Relaxed structures: Zn(0001) on C-ended MoC(0001) (tungsten carbide structure)

The metal film is strained to fit the substrate, and the learned potential PET-MAD placed it. DFT then relaxed the substrate's upper half and the film's two nearest planes, with the rest of the film rigid.

The interface (21 C, 21 Mo and 36 Zn atoms), relaxed in r2SCAN+rVV10:
78
Lattice="-7.2649 2.5166 0 1.453 -7.5499 0 0 0 27.6639" pbc="T T F"
Mo -2.906 -5.033 5.5
Mo 0 -5.033 5.5
Mo -4.359 -2.516 5.5
Mo -1.453 -2.516 5.5
Mo -5.812 0 5.5
Mo -2.906 0 5.5
Mo 0 0 5.5
C -1.453 -5.872 6.826
C -5.812 -3.356 6.826
C -2.906 -3.356 6.826
C 0 -3.356 6.826
C -4.359 -0.839 6.826
C -1.453 -0.839 6.826
C -5.812 1.678 6.826
Mo -2.906 -5.033 8.279
Mo 0 -5.033 8.279
Mo -4.359 -2.517 8.279
Mo -1.453 -2.517 8.279
Mo -5.812 0 8.279
Mo -2.906 0 8.279
Mo 0 0 8.279
C -1.455 -5.875 9.636
C -5.814 -3.358 9.634
C -2.907 -3.361 9.635
C -0.001 -3.358 9.637
C -4.364 -0.842 9.636
C -1.456 -0.841 9.633
C -5.814 1.673 9.635
Mo -2.905 -5.045 11.114
Mo 0.001 -5.038 11.117
Mo -4.356 -2.524 11.108
Mo -1.456 -2.518 11.114
Mo -5.822 -0.006 11.119
Mo -2.917 -0.005 11.111
Mo -0.002 -0.004 11.106
C -1.439 -5.874 12.4
C -5.811 -3.355 12.369
C -2.897 -3.38 12.37
C -0.012 -3.366 12.392
C -4.38 -0.853 12.376
C -1.462 -0.831 12.36
C -5.818 1.676 12.386
Zn -2.873 -5.104 13.742
Zn -5.815 -4.972 13.715
Zn -4.344 -2.589 13.725
Zn -1.468 -2.505 13.736
Zn -2.947 0.005 13.712
Zn 0.032 -5.016 13.775
Zn -5.873 0.025 13.768
Zn -3.017 -1.606 15.623
Zn -0.381 -1.258 15.763
Zn -4.284 0.709 15.847
Zn 1.064 -6.177 15.981
Zn -3.419 -4.156 16.016
Zn -6.56 -1.069 16.102
Zn -1.114 -5.193 17.28
Zn -1.624 -2.749 17.426
Zn -2.206 -0.111 17.438
Zn -4.591 -2.169 17.467
Zn -5.951 1.645 17.56
Zn -0.569 -6.424 19.7
Zn -2.991 -5.585 19.7
Zn -5.413 -4.746 19.7
Zn -1.054 -3.907 19.7
Zn -3.475 -3.068 19.7
Zn -5.897 -2.229 19.7
Zn -1.538 -1.39 19.7
Zn -3.96 -0.552 19.7
Zn -6.381 0.287 19.7
Zn 0.884 -6.144 22.07
Zn -1.538 -5.305 22.07
Zn -3.96 -4.466 22.07
Zn 0.399 -3.627 22.07
Zn -2.022 -2.789 22.07
Zn -4.444 -1.95 22.07
Zn -0.085 -1.111 22.07
Zn -2.507 -0.272 22.07
Zn -4.928 0.567 22.07

The strained film alone (36 Zn atoms), relaxed in r2SCAN+rVV10:
36
Lattice="-7.2649 2.5166 0 1.453 -7.5499 0 0 0 27.6639" pbc="T T F"
Zn -5.404 -4.749 14.816
Zn -0.554 -6.437 14.886
Zn -2.983 -5.591 14.884
Zn -1.047 -3.908 14.857
Zn -3.465 -3.074 14.903
Zn -5.895 -2.234 14.888
Zn -1.532 -1.399 14.888
Zn -3.957 -0.55 14.887
Zn -6.375 0.286 14.877
Zn -1.532 -5.315 17.342
Zn -3.956 -4.474 17.329
Zn 0.406 -3.636 17.349
Zn -4.438 -1.959 17.336
Zn -0.08 -1.12 17.342
Zn -2.501 -0.278 17.345
Zn 0.889 -6.15 17.354
Zn -2.016 -2.8 17.386
Zn -4.922 0.558 17.351
Zn -0.569 -6.424 19.7
Zn -2.991 -5.585 19.7
Zn -5.413 -4.746 19.7
Zn -1.054 -3.907 19.7
Zn -3.475 -3.068 19.7
Zn -5.897 -2.229 19.7
Zn -1.538 -1.39 19.7
Zn -3.96 -0.552 19.7
Zn -6.381 0.287 19.7
Zn 0.884 -6.144 22.07
Zn -1.538 -5.305 22.07
Zn -3.96 -4.466 22.07
Zn 0.399 -3.627 22.07
Zn -2.022 -2.789 22.07
Zn -4.444 -1.95 22.07
Zn -0.085 -1.111 22.07
Zn -2.507 -0.272 22.07
Zn -4.928 0.567 22.07

The substrate's slab alone (21 C and 21 Mo atoms), relaxed in r2SCAN+rVV10:
42
Lattice="-7.2649 2.5166 0 1.453 -7.5499 0 0 0 27.6639" pbc="T T F"
Mo -2.906 -5.033 5.5
Mo 0 -5.033 5.5
Mo -4.359 -2.516 5.5
Mo -1.453 -2.516 5.5
Mo -5.812 0 5.5
Mo -2.906 0 5.5
Mo 0 0 5.5
C -1.453 -5.872 6.826
C -5.812 -3.356 6.826
C -2.906 -3.356 6.826
C 0 -3.356 6.826
C -4.359 -0.839 6.826
C -1.453 -0.839 6.826
C -5.812 1.678 6.826
Mo -2.906 -5.033 8.279
Mo 0 -5.033 8.279
Mo -4.359 -2.517 8.279
Mo -1.453 -2.517 8.279
Mo -5.812 0 8.279
Mo -2.906 0 8.279
Mo 0 0 8.279
C -1.452 -5.873 9.635
C -5.811 -3.356 9.635
C -2.905 -3.356 9.635
C 0.001 -3.356 9.635
C -4.358 -0.839 9.635
C -1.452 -0.839 9.635
C -5.811 1.677 9.635
Mo 1.453 -7.549 11.148
Mo -2.905 -5.032 11.148
Mo 0 -5.032 11.148
Mo -4.358 -2.516 11.148
Mo -1.452 -2.516 11.148
Mo -5.811 0.001 11.148
Mo -2.905 0.001 11.148
C -1.454 -5.869 12.229
C -5.813 -3.353 12.229
C -2.907 -3.353 12.229
C -0.001 -3.353 12.229
C -4.36 -0.836 12.229
C -1.454 -0.836 12.229
C -5.813 1.681 12.229

The strained film alone (36 Zn atoms), relaxed in r2SCAN+rVV10:
36
Lattice="-7.2649 2.5166 0 1.453 -7.5499 0 0 0 27.6639" pbc="T T F"
Zn -0.598 -6.077 14.474
Zn -3.019 -5.238 14.474
Zn -5.441 -4.399 14.474
Zn -1.082 -3.56 14.474
Zn -3.504 -2.721 14.474
Zn -5.925 -1.882 14.474
Zn -1.566 -1.043 14.474
Zn -3.988 -0.204 14.474
Zn -6.41 0.634 14.474
Zn 0.86 -5.802 16.935
Zn -1.562 -4.963 16.935
Zn -3.983 -4.124 16.935
Zn 0.375 -3.286 16.935
Zn -2.046 -2.447 16.935
Zn -4.468 -1.608 16.935
Zn -0.109 -0.769 16.935
Zn -2.53 0.07 16.935
Zn -4.952 0.909 16.935
Zn -0.595 -6.077 19.285
Zn -3.017 -5.238 19.285
Zn -5.439 -4.399 19.285
Zn -1.08 -3.56 19.285
Zn -3.502 -2.721 19.285
Zn -5.923 -1.882 19.285
Zn -1.564 -1.043 19.285
Zn -3.986 -0.204 19.285
Zn -6.407 0.634 19.285
Zn 0.857 -5.797 21.655
Zn -1.564 -4.958 21.655
Zn -3.986 -4.119 21.655
Zn 0.373 -3.28 21.655
Zn -2.048 -2.441 21.655
Zn -4.47 -1.603 21.655
Zn -0.111 -0.764 21.655
Zn -2.533 0.075 21.655
Zn -4.954 0.914 21.655
